Relaxed structures from a DFT study of these cases, among others:
- the reaction Al(NMe2)2* + F* + HNMe2(g) → Al(NMe2)3* + HF(g) at a top Al atom (originally bonded to 3 O and 3 F) on fluorinated α-Al2O3(0001), with 15.3 F per nm²
- the reaction Al(NMe2)3* → Al vacancy + Al(NMe2)3(g) at a top Al atom (originally bonded to 3 O and 3 F) on fluorinated α-Al2O3(0001), with 15.3 F per nm²
- the reaction Al* + 3 F* → Al vacancy + AlF3(g) at a top Al atom (originally bonded to 3 O and 3 F) on fluorinated α-Al2O3(0001), with 15.3 F per nm²
- the reaction Al* + 3 F* + 3 HNMe2(g) → Al vacancy + Al(NMe2)3(g) + 3 HF(g) at a top Al atom (originally bonded to 3 O and 3 F) on fluorinated α-Al2O3(0001), with 15.3 F per nm²
- gaseous Al(NMe2)3
- the reaction Al(NMe2)2* + F* + Ga(NMe2)3(g) → Al(NMe2)3* + GaF(NMe2)2(g) at a top Al atom (originally bonded to 3 O and 3 F) on fluorinated α-Al2O3(0001), with 15.3 F per nm²
- the reaction Al* + 3 F* + 3 Ga(NMe2)3(g) → Al vacancy + Al(NMe2)3(g) + 3 GaF(NMe2)2(g) at a top Al atom (originally bonded to 3 O and 3 F) on fluorinated α-Al2O3(0001), with 15.3 F per nm²
- a top Al atom (originally bonded to 3 O and 3 F) carrying 2 NMe2 (the surface has 2 F fewer) on fluorinated α-Al2O3(0001), with 15.3 F per nm²

They can include metastable forms and reference structures, such as a clean host or a free molecule. Learned potentials proposed many of the starting structures, and made any amorphous part.

A slab (Al42C6F39H18N3O42), relaxed in r2SCAN+rVV10 with the first 28 atoms held:
150
Lattice="12.5758 0 0 -6.2879 10.891 0 0 0 25" pbc="T T F"
F 10.91 0.639 6
F 1.387 1.123 6.001
F 3.873 1.349 6.001
F 6.419 2.195 6.001
F 9.472 2.679 6
F -0.618 2.905 6
F 1.928 3.751 6
F 4.981 4.235 6
F 7.466 4.461 6
F -2.563 5.307 6
F 0.489 5.791 6
F 2.975 6.017 6
F 5.521 6.863 6
F -4.002 7.347 6
F -1.516 7.573 6
F 1.03 8.419 6.001
F 4.082 8.903 6
F 6.568 9.129 6
F -3.462 9.975 6
F -0.409 10.459 6
F 2.077 10.684 6
Al 5.391 1.038 6.824
Al 0.899 2.593 6.824
Al 8.984 4.149 6.824
Al 4.492 5.705 6.824
Al 0.001 7.261 6.824
Al -4.491 8.817 6.824
Al 3.594 10.373 6.824
Al 6.289 3.636 7.144
Al 1.804 5.188 7.143
Al -2.701 6.743 7.147
Al 0.899 9.848 7.148
Al 2.672 0.511 7.161
Al 10.801 2.056 7.156
Al 5.396 8.322 7.173
O 2.317 2.137 8.041
O 6.981 7.838 8.045
O 4.279 0.076 8.073
O 6.77 0.545 8.07
O 9.583 0.933 8.051
O -0.199 1.634 8.086
O 5.128 2.481 8.064
O 7.87 3.186 8.064
O 10.37 3.66 8.076
O 0.633 4.05 8.054
O 3.386 4.759 8.063
O 5.88 5.217 8.061
O 8.704 5.582 8.071
O -1.115 6.299 8.07
O 1.385 6.781 8.066
O 4.217 7.157 8.074
O -3.099 8.32 8.058
O -0.283 8.703 8.073
O 2.474 9.41 8.073
O 4.973 9.903 8.098
O -4.772 10.25 8.089
Al 8.074 1.549 8.853
Al 3.616 3.138 8.861
Al -0.885 4.666 8.854
Al 7.168 6.23 8.881
Al 2.697 7.78 8.871
Al -1.818 9.325 8.867
Al -6.275 10.879 9.133
Al 5.398 1.032 9.408
Al 0.942 2.581 9.38
Al 8.963 4.164 9.403
Al 4.518 5.734 9.442
Al -0.007 7.26 9.425
Al -4.542 8.798 9.42
Al 3.61 10.37 9.419
O 8.35 0.111 10.249
O 11.134 0.51 10.234
O 1.172 1.016 10.204
O 3.899 1.683 10.223
O 6.693 2.03 10.245
O 9.164 2.514 10.243
O -0.579 3.227 10.199
O 2.221 3.61 10.231
O 4.708 4.076 10.247
O 7.462 4.752 10.246
O 0.211 5.629 10.247
O 2.978 6.348 10.24
O 5.817 6.696 10.246
O 8.313 7.159 10.23
O 1.3 8.258 10.24
O -3.207 9.8 10.226
O -2.285 5.107 10.261
O -1.527 7.877 10.261
O 3.82 8.788 10.311
O 6.582 9.4 10.257
O -0.717 10.303 10.268
Al 10.779 2.076 10.878
Al 2.678 0.561 10.973
Al 1.81 5.193 11.146
Al 6.287 3.624 11.162
Al -2.712 6.709 11.162
Al 0.874 9.836 11.153
Al 5.432 8.558 11.339
Al 7.15 6.225 11.441
Al 8.07 1.529 11.453
Al 3.585 3.105 11.466
Al -0.884 4.637 11.458
Al 2.725 7.778 11.454
Al -1.85 9.326 11.471
H 0.336 0.435 12.235
F -1.789 3.296 12.246
F 7.063 0.39 12.319
F 9.695 1.144 12.337
F 2.527 1.908 12.262
F 5.098 2.779 12.312
F 7.622 2.977 12.328
F 0.63 4.35 12.301
F 3.102 4.561 12.323
F 6.17 5.044 12.324
F 8.67 5.888 12.302
F -1.419 6.056 12.342
F 1.691 6.626 12.308
F 4.223 7.492 12.33
F 6.738 7.679 12.324
F -2.842 8.144 12.323
F -0.336 9.058 12.335
F 2.182 9.231 12.293
F -2.547 10.731 12.319
H -5.084 9.859 12.752
C -5.896 10.554 13
N 5.387 9.812 13.068
H 0.054 2.29 13.484
Al 10.409 0.173 13.905
H 0.632 0.125 13.958
H 6.483 8.467 14.342
C 5.519 8.972 14.319
H 4.734 8.228 14.375
C -0.269 2.379 14.519
H -0.609 3.414 14.668
H 2.731 8.427 14.695
H 1.1 9.089 14.697
N 2.64 10.534 14.746
H 7.036 0.592 14.822
N 11.284 1.419 14.865
H 8.423 1.683 14.978
H 0.631 2.248 15.141
C 2.116 9.235 15.091
C 8.048 0.689 15.24
H 5.475 9.613 15.211
H 2.061 9.103 16.183
H 7.951 0.659 16.337
C 10.995 1.526 16.287
H 10.572 2.508 16.547
H 10.288 0.76 16.603
H -0.663 1.405 16.882

A slab (Al42C6F39H18N3O42), relaxed in r2SCAN+rVV10 with the first 28 atoms held:
150
Lattice="12.5758 0 0 -6.2879 10.891 0 0 0 25" pbc="T T F"
F 10.91 0.639 6
F 1.387 1.123 6.001
F 3.873 1.349 6.001
F 6.419 2.195 6.001
F 9.472 2.679 6
F -0.618 2.905 6
F 1.928 3.751 6
F 4.981 4.235 6
F 7.466 4.461 6
F -2.563 5.307 6
F 0.489 5.791 6
F 2.975 6.017 6
F 5.521 6.863 6
F -4.002 7.347 6
F -1.516 7.573 6
F 1.03 8.419 6.001
F 4.082 8.903 6
F 6.568 9.129 6
F -3.462 9.975 6
F -0.409 10.459 6
F 2.077 10.684 6
Al 5.391 1.038 6.824
Al 0.899 2.593 6.824
Al 8.984 4.149 6.824
Al 4.492 5.705 6.824
Al 0.001 7.261 6.824
Al -4.491 8.817 6.824
Al 3.594 10.373 6.824
Al 6.288 3.631 7.142
Al 1.798 5.186 7.147
Al -2.694 6.742 7.147
Al 0.899 9.854 7.148
Al 2.672 0.511 7.162
Al 10.799 2.058 7.162
Al 5.395 8.323 7.163
O 9.578 0.934 8.046
O 2.309 2.13 8.048
O 6.981 7.826 8.043
O 4.279 0.076 8.073
O 6.768 0.553 8.069
O -0.199 1.634 8.088
O 5.121 2.483 8.063
O 7.865 3.194 8.061
O 10.372 3.667 8.071
O 0.631 4.048 8.063
O 3.383 4.755 8.07
O 5.877 5.215 8.062
O 8.714 5.584 8.069
O -1.109 6.297 8.075
O 1.39 6.781 8.076
O 4.215 7.15 8.073
O -3.095 8.321 8.063
O -0.278 8.704 8.075
O 2.468 9.413 8.065
O 4.972 9.901 8.088
O -4.77 10.248 8.086
Al 8.074 1.561 8.865
Al 3.603 3.12 8.868
Al -0.887 4.659 8.872
Al 7.188 6.213 8.865
Al 2.697 7.792 8.874
Al -1.806 9.33 8.872
Al 0.001 -0.001 9.132
Al 5.401 1.038 9.41
Al 0.92 2.574 9.406
Al 8.975 4.161 9.409
Al 4.487 5.696 9.411
Al 0.002 7.26 9.434
Al -4.512 8.804 9.401
Al 3.598 10.4 9.407
O 8.338 0.118 10.238
O 11.128 0.506 10.226
O 1.159 1 10.227
O 3.895 1.683 10.226
O 6.69 2.041 10.243
O 9.167 2.534 10.222
O -0.601 3.212 10.227
O 2.218 3.61 10.24
O 4.705 4.074 10.243
O 7.461 4.776 10.242
O 5.799 6.68 10.223
O 8.309 7.162 10.236
O 3.811 8.768 10.239
O 6.58 9.382 10.21
O -3.205 9.803 10.23
O -2.28 5.111 10.272
O 0.222 5.63 10.261
O 3.002 6.36 10.272
O -1.521 7.883 10.262
O 1.303 8.268 10.261
O -0.719 10.31 10.271
Al 2.672 0.564 10.988
Al 10.745 2.034 10.984
Al 5.45 8.304 10.992
Al 6.282 3.632 11.157
Al 1.82 5.203 11.166
Al -2.69 6.711 11.166
Al 0.873 9.866 11.164
Al 8.085 1.556 11.469
Al 3.58 3.103 11.475
Al -0.869 4.62 11.478
Al 7.186 6.23 11.467
Al 2.724 7.825 11.482
Al -1.847 9.333 11.478
F 7.056 0.419 12.325
F 9.638 1.249 12.266
F 2.526 1.909 12.27
F 5.097 2.792 12.313
F 7.6 3.025 12.311
F -1.72 3.304 12.326
F 0.653 4.364 12.322
F 3.12 4.567 12.328
F 6.148 5.08 12.305
F 8.684 5.901 12.324
F -1.403 6.06 12.341
F 1.737 6.643 12.337
F 4.293 7.719 12.33
F 6.691 7.741 12.259
F -2.83 8.141 12.324
F -0.332 9.073 12.341
F 2.186 9.277 12.318
F -2.554 10.732 12.325
H 6.221 10.324 12.537
H 4.57 10.323 13.228
C 5.625 10.493 13.458
H 12.023 0.678 13.684
H -4.486 9.533 13.936
N 6.062 9.652 14.536
H 7.449 6.991 14.634
H 1.436 7.954 14.651
H 2.019 10.328 14.713
C -5.103 9.814 14.806
H 6.857 5.34 14.879
H -4.858 10.857 15.055
H 2.614 6.748 15.184
Al 5.005 8.387 15.223
N 3.268 8.741 15.346
C 6.974 6.324 15.356
C 2.218 7.745 15.394
C 2.74 10.082 15.506
H 3.543 10.822 15.473
H -4.791 9.191 15.646
N 5.7 6.858 15.794
H 7.669 6.195 16.198
H 4.828 4.998 16.312
H 1.724 7.713 16.377
H 2.218 10.199 16.467
C 5.054 5.982 16.749
H 4.117 6.416 17.103
H 5.693 5.808 17.627

A slab (Al42C6F39H18N3O42), relaxed in r2SCAN+rVV10 with the first 28 atoms held:
150
Lattice="12.5758 0 0 -6.2879 10.891 0 0 0 25" pbc="T T F"
F 10.91 0.639 6
F 1.387 1.123 6.001
F 3.873 1.349 6.001
F 6.419 2.195 6.001
F 9.472 2.679 6
F -0.618 2.905 6
F 1.928 3.751 6
F 4.981 4.235 6
F 7.466 4.461 6
F -2.563 5.307 6
F 0.489 5.791 6
F 2.975 6.017 6
F 5.521 6.863 6
F -4.002 7.347 6
F -1.516 7.573 6
F 1.03 8.419 6.001
F 4.082 8.903 6
F 6.568 9.129 6
F -3.462 9.975 6
F -0.409 10.459 6
F 2.077 10.684 6
Al 5.391 1.038 6.824
Al 0.899 2.593 6.824
Al 8.984 4.149 6.824
Al 4.492 5.705 6.824
Al 0.001 7.261 6.824
Al -4.491 8.817 6.824
Al 3.594 10.373 6.824
Al 6.288 3.63 7.142
Al 1.798 5.186 7.148
Al -2.693 6.742 7.147
Al 0.899 9.854 7.146
Al 2.671 0.511 7.164
Al 10.8 2.058 7.163
Al 5.395 8.324 7.163
O 9.579 0.934 8.045
O 2.308 2.132 8.046
O 6.98 7.828 8.046
O 4.277 0.076 8.072
O 6.768 0.554 8.066
O -0.2 1.636 8.089
O 5.12 2.482 8.063
O 7.866 3.194 8.061
O 10.372 3.667 8.072
O 0.631 4.049 8.064
O 3.383 4.753 8.071
O 5.878 5.215 8.062
O 8.714 5.585 8.068
O -1.109 6.297 8.075
O 1.391 6.78 8.075
O 4.215 7.148 8.072
O -3.096 8.322 8.064
O -0.277 8.702 8.073
O 2.469 9.413 8.062
O 4.974 9.901 8.089
O -4.77 10.247 8.089
Al 8.074 1.56 8.86
Al 3.601 3.117 8.869
Al -0.887 4.66 8.872
Al 7.188 6.213 8.862
Al 2.697 7.793 8.871
Al -1.806 9.33 8.871
Al 0.003 0.003 9.138
Al 5.395 1.037 9.411
Al 0.921 2.576 9.408
Al 8.978 4.159 9.409
Al 4.485 5.692 9.409
Al 0.002 7.259 9.433
Al -4.513 8.81 9.408
Al 3.601 10.4 9.405
O 8.34 0.117 10.232
O 11.128 0.504 10.228
O 1.164 1.005 10.223
O 3.889 1.68 10.229
O 6.69 2.04 10.24
O 9.17 2.532 10.221
O -0.6 3.213 10.235
O 2.217 3.612 10.243
O 4.707 4.073 10.243
O 7.463 4.775 10.241
O 5.797 6.675 10.221
O 8.307 7.165 10.238
O 3.81 8.763 10.23
O 6.576 9.386 10.223
O -3.203 9.804 10.241
O -2.281 5.118 10.268
O 0.224 5.631 10.264
O 3.005 6.358 10.278
O -1.519 7.883 10.259
O 1.306 8.265 10.257
O -0.709 10.305 10.259
Al 2.662 0.556 11.017
Al 10.752 2.032 10.994
Al 5.444 8.297 10.985
Al 6.285 3.628 11.153
Al 1.82 5.201 11.172
Al -2.691 6.719 11.165
Al 0.879 9.865 11.157
Al 8.086 1.555 11.46
Al 3.584 3.101 11.472
Al -0.875 4.628 11.477
Al 7.187 6.227 11.462
Al 2.722 7.824 11.476
Al -1.831 9.336 11.472
F 7.059 0.417 12.319
F 9.638 1.239 12.26
F 2.536 1.916 12.283
F 5.101 2.794 12.313
F 7.604 3.02 12.309
F -1.763 3.337 12.319
F 0.645 4.366 12.328
F 3.12 4.564 12.332
F 6.156 5.075 12.305
F 8.684 5.911 12.327
F -1.404 6.07 12.339
F 1.745 6.645 12.347
F 6.674 7.724 12.258
F 4.287 7.756 12.341
F -2.822 8.153 12.325
F -0.317 9.064 12.331
F 2.191 9.278 12.31
F -2.463 10.764 12.31
H -5.002 10.354 12.491
H -0.316 1.25 12.882
C -5.048 10.177 13.594
H -4.737 9.147 13.74
C -0.406 0.937 13.942
N 6.191 10.423 14.068
H -4.317 10.846 14.064
H 9.285 0.123 14.232
H 11.165 1.171 14.286
H 0.309 1.567 14.488
H 5.659 5.69 14.67
H 1.677 10.026 14.844
H 7.892 6.809 14.95
Al 5.24 9.197 14.985
H 4.199 6.587 15.096
C 2.635 10.492 15.114
C 5.237 6.408 15.387
N 5.994 7.646 15.408
N 3.591 9.504 15.567
C 7.386 7.411 15.722
H -4.642 8.35 15.827
H 8.713 0.346 15.896
H 5.23 5.919 16.373
H 2.159 8.185 16.405
H 7.491 6.867 16.672
C 3.058 8.75 16.689
H 3.796 8.043 17.071
H 2.775 9.418 17.515

A slab (Al42C6F39H18N3O42), relaxed in r2SCAN+rVV10 with the first 28 atoms held:
150
Lattice="12.5758 0 0 -6.2879 10.891 0 0 0 25" pbc="T T F"
F 10.91 0.639 6
F 1.387 1.123 6.001
F 3.873 1.349 6.001
F 6.419 2.195 6.001
F 9.472 2.679 6
F -0.618 2.905 6
F 1.928 3.751 6
F 4.981 4.235 6
F 7.466 4.461 6
F -2.563 5.307 6
F 0.489 5.791 6
F 2.975 6.017 6
F 5.521 6.863 6
F -4.002 7.347 6
F -1.516 7.573 6
F 1.03 8.419 6.001
F 4.082 8.903 6
F 6.568 9.129 6
F -3.462 9.975 6
F -0.409 10.459 6
F 2.077 10.684 6
Al 5.391 1.038 6.824
Al 0.899 2.593 6.824
Al 8.984 4.149 6.824
Al 4.492 5.705 6.824
Al 0.001 7.261 6.824
Al -4.491 8.817 6.824
Al 3.594 10.373 6.824
Al 6.289 3.636 7.144
Al 1.804 5.188 7.142
Al -2.702 6.743 7.149
Al 0.897 9.848 7.147
Al 2.673 0.511 7.161
Al 10.8 2.056 7.155
Al 5.396 8.322 7.174
O 2.318 2.14 8.039
O 6.982 7.839 8.048
O 4.277 0.077 8.072
O 6.768 0.546 8.069
O 9.582 0.933 8.052
O -0.201 1.633 8.084
O 5.128 2.481 8.063
O 7.871 3.185 8.067
O 10.369 3.659 8.077
O 0.635 4.051 8.051
O 3.386 4.761 8.064
O 5.88 5.217 8.059
O 8.705 5.582 8.073
O -1.114 6.297 8.072
O 1.385 6.78 8.067
O 4.216 7.158 8.075
O -3.098 8.32 8.058
O -0.283 8.703 8.073
O 2.474 9.41 8.073
O 4.973 9.904 8.098
O -4.772 10.25 8.088
Al 8.071 1.548 8.854
Al 3.617 3.142 8.861
Al -0.884 4.664 8.854
Al 7.166 6.228 8.884
Al 2.696 7.778 8.871
Al -1.82 9.325 8.867
Al -6.274 10.882 9.127
Al 5.395 1.033 9.407
Al 0.948 2.585 9.375
Al 8.963 4.162 9.408
Al 4.521 5.737 9.443
Al -0.007 7.259 9.427
Al -4.544 8.798 9.421
Al 3.603 10.372 9.416
O 8.339 0.114 10.241
O 11.127 0.505 10.24
O 1.175 1.018 10.193
O 3.898 1.684 10.223
O 6.69 2.034 10.244
O -0.575 3.23 10.184
O 2.223 3.614 10.231
O 4.707 4.078 10.246
O 7.465 4.753 10.25
O 2.984 6.354 10.246
O 5.822 6.69 10.238
O 8.315 7.161 10.233
O 1.301 8.259 10.239
O -3.208 9.799 10.227
O 9.168 2.511 10.255
O -2.284 5.1 10.269
O 0.214 5.63 10.254
O -1.527 7.874 10.264
O 3.825 8.799 10.317
O 6.585 9.411 10.261
O -0.721 10.302 10.265
Al 10.792 2.076 10.868
Al 2.676 0.562 10.973
Al 0.866 9.839 11.147
Al 6.285 3.633 11.161
Al 1.812 5.196 11.152
Al -2.712 6.704 11.167
Al 7.144 6.242 11.442
Al 5.432 8.61 11.363
Al 8.055 1.527 11.455
Al 3.584 3.106 11.466
Al -0.876 4.628 11.46
Al 2.729 7.788 11.455
Al -1.852 9.323 11.471
H 0.142 0.585 12.14
F -1.742 3.249 12.24
F 7.041 0.392 12.322
F 2.526 1.907 12.26
F 5.097 2.785 12.312
F 7.613 2.981 12.328
F 0.634 4.342 12.308
F 3.105 4.564 12.324
F 6.165 5.056 12.324
F 8.66 5.895 12.308
F 1.699 6.633 12.312
F 4.231 7.533 12.344
F 6.736 7.709 12.32
F -2.837 8.14 12.329
F -0.335 9.054 12.331
F 2.183 9.254 12.278
F -2.545 10.731 12.318
F 9.605 1.097 12.382
F -1.425 6.037 12.351
H -5.115 10.139 12.69
C -5.99 10.759 12.939
N 5.394 9.877 13.089
Al 10.308 0.121 13.927
H 0.533 0.414 13.851
H 9.426 2.909 14.202
H 5.09 8.129 14.312
H 6.742 8.756 14.333
C 5.689 9.033 14.311
H 3.004 8.137 14.415
H 1.323 8.63 14.622
N 10.992 1.584 14.745
H -1.68 3.7 14.773
C 10.249 2.821 14.911
N 2.747 10.183 14.868
C 2.349 8.799 14.979
H 5.469 9.578 15.236
H 7.107 0.053 15.319
H 8.443 1.167 15.64
C 8.148 0.118 15.67
H 0.141 2.323 15.722
H -0.037 0.57 15.791
C -0.595 1.508 15.804
H 9.822 2.902 15.924
H 2.382 8.471 16.03
H 1.867 10.695 16.725
H 11.521 1.59 16.802

A slab (Al42C6F39H18N3O42), relaxed in r2SCAN+rVV10 with the first 28 atoms held:
150
Lattice="12.5758 0 0 -6.2879 10.891 0 0 0 25" pbc="T T F"
F 10.91 0.639 6
F 1.387 1.123 6.001
F 3.873 1.349 6.001
F 6.419 2.195 6.001
F 9.472 2.679 6
F -0.618 2.905 6
F 1.928 3.751 6
F 4.981 4.235 6
F 7.466 4.461 6
F -2.563 5.307 6
F 0.489 5.791 6
F 2.975 6.017 6
F 5.521 6.863 6
F -4.002 7.347 6
F -1.516 7.573 6
F 1.03 8.419 6.001
F 4.082 8.903 6
F 6.568 9.129 6
F -3.462 9.975 6
F -0.409 10.459 6
F 2.077 10.684 6
Al 5.391 1.038 6.824
Al 0.899 2.593 6.824
Al 8.984 4.149 6.824
Al 4.492 5.705 6.824
Al 0.001 7.261 6.824
Al -4.491 8.817 6.824
Al 3.594 10.373 6.824
Al 6.286 3.628 7.144
Al 1.798 5.186 7.145
Al -2.691 6.744 7.146
Al 0.898 9.859 7.146
Al 2.671 0.51 7.172
Al 10.799 2.056 7.162
Al 5.397 8.325 7.159
O 9.571 0.936 8.04
O 6.985 7.829 8.042
O 4.265 0.079 8.089
O 6.759 0.551 8.064
O -0.195 1.635 8.089
O 2.302 2.128 8.053
O 5.108 2.476 8.076
O 7.864 3.195 8.062
O 10.374 3.667 8.072
O 0.637 4.049 8.061
O 3.385 4.751 8.069
O 5.883 5.216 8.054
O 8.719 5.586 8.066
O -1.107 6.297 8.071
O 1.393 6.782 8.07
O 4.219 7.149 8.066
O -3.094 8.329 8.07
O -0.276 8.702 8.069
O 2.469 9.414 8.059
O 4.976 9.903 8.081
O -4.767 10.252 8.1
Al 8.055 1.555 8.859
Al 3.589 3.109 8.872
Al -0.879 4.661 8.867
Al 7.194 6.213 8.853
Al 2.7 7.794 8.863
Al -1.797 9.333 8.874
Al 0.006 0.011 9.134
Al 0.936 2.573 9.416
Al 8.99 4.158 9.404
Al 4.492 5.694 9.393
Al 0.009 7.264 9.424
Al -4.501 8.812 9.412
Al 3.597 10.404 9.389
Al 5.341 1.047 9.455
O 8.344 0.119 10.23
O 11.122 0.512 10.198
O 6.688 2.036 10.247
O 9.172 2.533 10.221
O -0.593 3.218 10.222
O 2.23 3.627 10.244
O 4.739 4.079 10.221
O 7.481 4.778 10.238
O 5.808 6.667 10.205
O 8.318 7.164 10.238
O -1.511 7.886 10.248
O 1.313 8.271 10.248
O 3.813 8.77 10.215
O 6.574 9.38 10.21
O -0.704 10.297 10.247
O 1.147 1.027 10.274
O 3.835 1.674 10.315
O -2.272 5.115 10.269
O 0.229 5.637 10.251
O 3.01 6.372 10.253
O -3.229 9.788 10.309
Al 10.755 2.035 10.97
Al 5.437 8.278 10.954
Al 0.89 9.868 11.149
Al 6.323 3.634 11.15
Al 1.832 5.223 11.15
Al -2.67 6.719 11.161
Al 2.491 0.422 11.254
Al 3.65 3.162 11.432
Al 8.105 1.549 11.465
Al -0.855 4.621 11.469
Al 7.205 6.229 11.452
Al 2.727 7.834 11.465
Al -1.805 9.346 11.465
H 5.932 10.422 12.116
F 6.663 7.722 12.244
F 7.069 0.418 12.32
F 9.667 1.229 12.26
F 5.142 2.841 12.313
F 7.638 3.022 12.307
F -1.72 3.313 12.315
F 0.681 4.371 12.295
F 3.184 4.651 12.275
F 6.183 5.085 12.304
F 8.698 5.927 12.33
F -1.384 6.055 12.339
F 1.736 6.663 12.328
F 4.29 7.74 12.31
F -2.761 8.142 12.332
F -0.289 9.055 12.319
F 2.208 9.288 12.307
F -2.322 10.818 12.31
F 2.633 2.193 12.516
H -0.29 1.165 12.777
C 0.017 0.127 12.946
N 1.486 0.06 13.065
H -4.738 8.843 13.492
H 5.053 1.01 13.944
C -4.455 9.788 13.937
H 5.818 10.689 13.866
H -3.39 9.782 14.15
Al 2.037 1.567 14.168
N 0.735 2.623 14.795
H 2.187 4.164 14.809
H 0.514 4.729 14.821
H -1.319 3.093 14.942
H -4.981 9.882 14.895
C 4.833 1.088 15.003
H 11.631 1.376 15.098
N 3.452 1.446 15.246
C 1.188 3.947 15.198
C -0.583 2.376 15.334
H 5.512 1.845 15.424
H 5.097 0.128 15.476
H 1.23 4.052 16.293
H -0.595 2.476 16.431
C 3.234 1.645 16.669
H 2.191 1.894 16.875
H 3.86 2.46 17.06
H 3.486 0.741 17.244

A slab (Al42C6F39H18N3O42), relaxed in r2SCAN+rVV10 with the first 28 atoms held:
150
Lattice="12.5758 0 0 -6.2879 10.891 0 0 0 25" pbc="T T F"
F 10.91 0.639 6
F 1.387 1.123 6.001
F 3.873 1.349 6.001
F 6.419 2.195 6.001
F 9.472 2.679 6
F -0.618 2.905 6
F 1.928 3.751 6
F 4.981 4.235 6
F 7.466 4.461 6
F -2.563 5.307 6
F 0.489 5.791 6
F 2.975 6.017 6
F 5.521 6.863 6
F -4.002 7.347 6
F -1.516 7.573 6
F 1.03 8.419 6.001
F 4.082 8.903 6
F 6.568 9.129 6
F -3.462 9.975 6
F -0.409 10.459 6
F 2.077 10.684 6
Al 5.391 1.038 6.824
Al 0.899 2.593 6.824
Al 8.984 4.149 6.824
Al 4.492 5.705 6.824
Al 0.001 7.261 6.824
Al -4.491 8.817 6.824
Al 3.594 10.373 6.824
Al 6.286 3.628 7.144
Al 1.798 5.186 7.144
Al -2.691 6.744 7.146
Al 0.898 9.858 7.146
Al 2.671 0.51 7.172
Al 10.799 2.056 7.163
Al 5.397 8.325 7.159
O 9.57 0.936 8.04
O 6.985 7.829 8.042
O 4.265 0.079 8.088
O 6.759 0.551 8.063
O -0.195 1.635 8.089
O 2.302 2.128 8.052
O 5.108 2.476 8.075
O 7.863 3.195 8.062
O 10.374 3.667 8.071
O 0.637 4.049 8.061
O 3.385 4.751 8.069
O 5.883 5.216 8.054
O 8.72 5.586 8.067
O -1.108 6.297 8.071
O 1.393 6.781 8.07
O 4.219 7.149 8.066
O -3.094 8.329 8.07
O -0.276 8.702 8.068
O 2.469 9.414 8.058
O 4.976 9.903 8.081
O -4.767 10.252 8.1
Al 8.054 1.555 8.859
Al 3.589 3.109 8.871
Al -0.879 4.66 8.866
Al 7.194 6.213 8.853
Al 2.7 7.794 8.863
Al -1.797 9.333 8.873
Al 0.006 0.01 9.133
Al 0.937 2.572 9.416
Al 8.989 4.158 9.405
Al 4.492 5.695 9.393
Al 0.008 7.264 9.424
Al -4.501 8.812 9.413
Al 3.597 10.404 9.39
Al 5.34 1.047 9.455
O 8.344 0.119 10.23
O 11.122 0.512 10.199
O 6.688 2.035 10.247
O 9.172 2.533 10.222
O -0.593 3.218 10.221
O 2.23 3.627 10.243
O 4.739 4.079 10.221
O 7.481 4.778 10.238
O 5.808 6.667 10.206
O 8.317 7.164 10.238
O -1.511 7.886 10.248
O 1.313 8.271 10.248
O 3.812 8.77 10.216
O 6.574 9.38 10.209
O -0.704 10.297 10.247
O 1.145 1.027 10.275
O 3.836 1.674 10.314
O -2.272 5.115 10.27
O 0.229 5.638 10.251
O 3.01 6.372 10.254
O -3.23 9.788 10.31
Al 10.756 2.036 10.971
Al 5.436 8.278 10.955
Al 1.832 5.223 11.149
Al 0.889 9.868 11.149
Al 6.322 3.635 11.151
Al -2.67 6.719 11.162
Al 2.49 0.424 11.257
Al 3.649 3.161 11.43
Al 8.105 1.549 11.465
Al -0.855 4.621 11.469
Al 7.204 6.23 11.452
Al 2.726 7.834 11.466
Al -1.806 9.346 11.465
H 5.942 10.422 12.097
F 6.663 7.724 12.244
F 7.069 0.417 12.32
F 9.666 1.229 12.26
F 5.14 2.84 12.313
F 7.636 3.022 12.308
F -1.718 3.312 12.316
F 0.681 4.37 12.293
F 3.181 4.648 12.277
F 6.183 5.085 12.305
F 8.697 5.928 12.33
F -1.385 6.055 12.34
F 1.737 6.661 12.328
F 4.29 7.741 12.311
F -2.761 8.142 12.332
F -0.29 9.056 12.319
F 2.207 9.288 12.307
F -2.323 10.819 12.31
F 2.624 2.188 12.506
H -0.306 1.147 12.804
C 0.013 0.108 12.945
N 1.484 0.055 13.07
H -4.723 8.838 13.499
C -4.448 9.786 13.943
H 5.814 10.64 13.853
H 5.037 0.988 13.954
Al 2.025 1.57 14.165
H -3.383 9.79 14.156
H 2.08 4.216 14.738
N 0.704 2.607 14.782
H 0.384 4.7 14.822
H -4.975 9.877 14.901
C 4.825 1.125 15.009
H -1.374 2.96 14.962
H 11.685 1.275 15.174
N 3.44 1.477 15.244
C 1.11 3.951 15.169
H 5.497 1.913 15.379
C -0.587 2.304 15.361
H 5.104 0.198 15.535
H 1.192 4.058 16.262
H -0.579 2.444 16.454
C 3.223 1.716 16.662
H 2.178 1.956 16.865
H 3.839 2.553 17.025
H 3.49 0.835 17.264
